Relaxed structures from a DFT study of a 5-layer stack of WS2 in AbA CaC BcB AbA BaB stacking; sites lettered from the bottom, anions in capitals

They can include metastable forms, forms that only their symmetry keeps from distorting, and reference structures, such as a clean host or a free molecule. Many lattices were held, and may come from another functional.

A free-standing sheet (10 S and 5 W atoms), relaxed in r2SCAN+rVV10:
15
Lattice="2.7482 -1.5867 0 2.7482 1.5867 0 0 0 43" pbc="T T F"
S 0 0 7.428
W 1.832 0 8.993
S 0 0 10.558
S 3.664 0 13.686
W 0 0 15.251
S 3.664 0 16.815
S 1.832 0 19.933
W 3.664 0 21.498
S 1.832 0 23.062
S 0 0 26.181
W 1.832 0 27.746
S 0 0 29.311
S 1.832 0 32.447
W 0 0 34.013
S 1.832 0 35.577

A free-standing sheet (10 S and 5 W atoms), relaxed in rev-vdW-DF2:
15
Lattice="2.7455 -1.5851 0 2.7455 1.5851 0 0 0 43" pbc="T T F"
S 0 0 7.502
W 1.83 0 9.08
S 0 0 10.659
S 3.661 0 13.71
W 0 0 15.29
S 3.661 0 16.869
S 1.83 0 19.919
W 3.661 0 21.499
S 1.83 0 23.078
S 0 0 26.128
W 1.83 0 27.708
S 0 0 29.287
S 1.83 0 32.344
W 0 0 33.924
S 1.83 0 35.502

A free-standing sheet (10 S and 5 W atoms), relaxed in optB86b-vdW:
15
Lattice="2.7439 -1.5842 0 2.7439 1.5842 0 0 0 43" pbc="T T F"
S 0 0 7.467
W 1.829 0 9.046
S 0 0 10.626
S 3.659 0 13.693
W 0 0 15.273
S 3.659 0 16.853
S 1.829 0 19.918
W 3.659 0 21.498
S 1.829 0 23.078
S 0 0 26.143
W 1.829 0 27.723
S 0 0 29.304
S 1.829 0 32.379
W 0 0 33.96
S 1.829 0 35.539

A free-standing sheet (10 S and 5 W atoms), relaxed in LDA:
15
Lattice="2.7114 -1.5654 0 2.7114 1.5654 0 0 0 43" pbc="T T F"
S 0 0 7.791
W 1.808 0 9.356
S 0 0 10.921
S 3.615 0 13.858
W 0 0 15.425
S 3.615 0 16.99
S 1.808 0 19.93
W 3.615 0 21.497
S 1.808 0 23.062
S 0 0 26.004
W 1.808 0 27.571
S 0 0 29.137
S 1.808 0 32.086
W 0 0 33.653
S 1.808 0 35.218
